Relaxed surfaces of TiSiFe2 (Fm-3m)

Miller indices refer to the conventional cell with roughly a = 5.6 Å. A slab's termination, or an adsorbate's site, needn't be the most stable one. Unless it was free, the lattice is the bulk crystal's, which may come from another functional.

A (110) slab (8 Fe, 4 Si and 4 Ti atoms), relaxed in RPBE:
16
Lattice="4.0501 0 0 0 5.7278 0 0 0 20.7752" pbc="T T F"
Ti 0 0 7.254
Fe 2.025 1.528 7.441
Si 0 2.864 7.358
Fe 2.025 4.199 7.441
Si 2.025 0 9.331
Fe 0 1.403 9.349
Fe 0 4.324 9.349
Ti 2.025 2.864 9.41
Ti 0 0 11.366
Fe 2.025 1.46 11.426
Si 0 2.864 11.444
Fe 2.025 4.267 11.426
Fe 0 1.335 13.334
Fe 0 4.392 13.334
Si 2.025 0 13.418
Ti 2.025 2.864 13.521

A (110) slab with N added as an adsorbate (16 Fe, 1 N, 8 Si and 8 Ti atoms), relaxed in RPBE with the first 16 atoms held:
33
Lattice="4.0501 5.7278 0 -4.0501 5.7278 0 0 0 20.7752" pbc="T T F"
Ti 0 0 6.004
Ti 0 5.728 6.004
Si 0 2.864 6.108
Si 0 8.592 6.108
Fe -2.025 4.199 6.191
Fe 2.025 4.199 6.191
Fe -2.025 7.256 6.191
Fe 2.025 7.256 6.191
Fe 0 1.403 8.099
Fe 0 4.324 8.099
Si -2.025 5.728 8.081
Si 2.025 5.728 8.081
Fe 0 7.131 8.099
Fe 0 10.052 8.099
Ti -2.025 2.864 8.16
Ti 2.025 2.864 8.16
Si 0 2.864 10.102
Ti 0 5.753 10.1
Ti 0 11.43 10.1
Fe -2.008 4.268 10.192
Fe 2.008 4.268 10.192
Fe -2.042 7.188 10.192
Fe 2.043 7.188 10.192
Si 0 8.592 10.224
Fe 0 1.445 12.123
Fe 0 4.283 12.123
Si -2.025 5.728 12.139
Si 2.025 5.728 12.139
Fe 0.001 7.031 12.095
Fe 0.001 10.152 12.096
Ti -1.972 8.592 12.359
Ti 1.972 8.592 12.36
N 0.001 2.864 13.205
